Relaxed structures: Pa-3 PdAs2(100) on Pca21 PtGeSe(010)

1 cell of PdAs2(100) on 1 of PtGeSe(010), with [001] along [001]; the film is strained by +0.5% and +0.0% in the plane and +0.1% along its normal. The learned potential PET-MAD placed the film on the substrate, for up to three pairs of terminations. DFT then relaxed up to 6 Å on each side of the interface, with the rest of the substrate held and the rest of the film rigid, and the same atoms of each slab alone.

The interface (16 As, 16 Ge, 8 Pd, 16 Pt and 16 Se atoms), relaxed in r2SCAN+rVV10:
72
Lattice="6.0099 0 0 0 6.0374 0 0 0 48" pbc="T T F"
Se 0.707 3.715 6.648
Se 3.711 5.343 6.65
Pt 2.983 3.028 7.528
Pt 5.991 6.031 7.526
Ge 2.283 0.704 8.062
Ge 5.288 2.317 8.062
Ge 2.249 3.743 9.707
Ge 5.253 5.313 9.704
Pt 6.002 3.059 10.36
Pt 2.996 5.999 10.36
Se 0.676 0.713 11.104
Se 3.685 2.306 11.106
Se 0.693 3.721 12.782
Se 3.698 5.335 12.782
Pt 0.022 0.053 13.534
Pt 3.027 2.965 13.534
Ge 2.297 0.715 14.235
Ge 5.302 2.304 14.235
Ge 2.297 3.734 15.759
Ge 5.302 5.322 15.759
Pt 0.022 3.072 16.46
Pt 3.027 5.984 16.46
Se 0.693 0.702 17.212
Se 3.698 2.316 17.212
Se 0.693 3.721 18.875
Se 3.698 5.335 18.875
Pt 0.022 0.053 19.626
Pt 3.027 2.965 19.626
Ge 2.297 0.715 20.327
Ge 5.302 2.304 20.327
Ge 2.297 3.734 21.852
Ge 5.302 5.322 21.852
Pt 0.022 3.072 22.553
Pt 3.027 5.984 22.553
Se 0.693 0.702 23.305
Se 3.698 2.316 23.305
Se 0.695 3.721 24.961
Se 3.701 5.337 24.961
Pt 0.028 0.053 25.71
Pt 3.032 2.966 25.709
Ge 2.305 0.716 26.416
Ge 5.309 2.304 26.415
Ge 2.322 3.74 27.937
Ge 5.326 5.318 27.937
Pt 0.06 3.082 28.664
Pt 3.064 5.976 28.665
Se 0.724 0.695 29.38
Se 3.73 2.325 29.38
As 0.738 3.741 31.014
As 3.743 5.315 31.014
Pd 3.039 3.022 31.736
Pd 0.035 6.034 31.737
As 2.357 0.697 32.403
As 5.362 2.322 32.404
As 2.385 3.718 34.009
As 5.39 5.337 34.009
Pd 3.086 0.003 34.692
Pd 0.082 3.015 34.694
As 0.784 0.705 35.38
As 3.79 2.312 35.379
As 0.824 3.731 37.01
As 3.829 5.322 37.005
Pd 3.119 3.031 37.689
Pd 0.111 6.024 37.69
As 2.417 0.713 38.353
As 5.423 2.302 38.356
As 2.512 3.714 40.119
As 5.513 5.342 40.118
Pd 3.187 0.046 40.584
Pd 0.188 2.974 40.587
As 0.987 0.781 41.327
As 3.996 2.236 41.325

The strained slab of Pa-3 PdAs2(100) alone (16 As and 8 Pd atoms), relaxed in r2SCAN+rVV10:
24
Lattice="6.0099 0 0 0 6.0374 0 0 0 24" pbc="T T F"
As 1.132 3.803 6.912
As 4.137 5.255 6.912
Pd 3.311 3.041 7.678
Pd 0.306 6.017 7.678
As 2.619 0.679 8.115
As 5.624 2.341 8.116
As 2.336 3.736 9.816
As 5.341 5.322 9.815
Pd 3.067 0.023 10.505
Pd 0.062 2.997 10.507
As 0.755 0.699 11.169
As 3.761 2.321 11.169
As 0.788 3.732 12.816
As 3.792 5.323 12.811
Pd 3.083 3.032 13.494
Pd 0.074 6.025 13.496
As 2.38 0.714 14.159
As 5.386 2.303 14.162
As 2.475 3.715 15.925
As 5.476 5.343 15.924
Pd 3.15 0.047 16.39
Pd 0.152 2.975 16.393
As 0.95 0.782 17.133
As 3.96 2.237 17.131
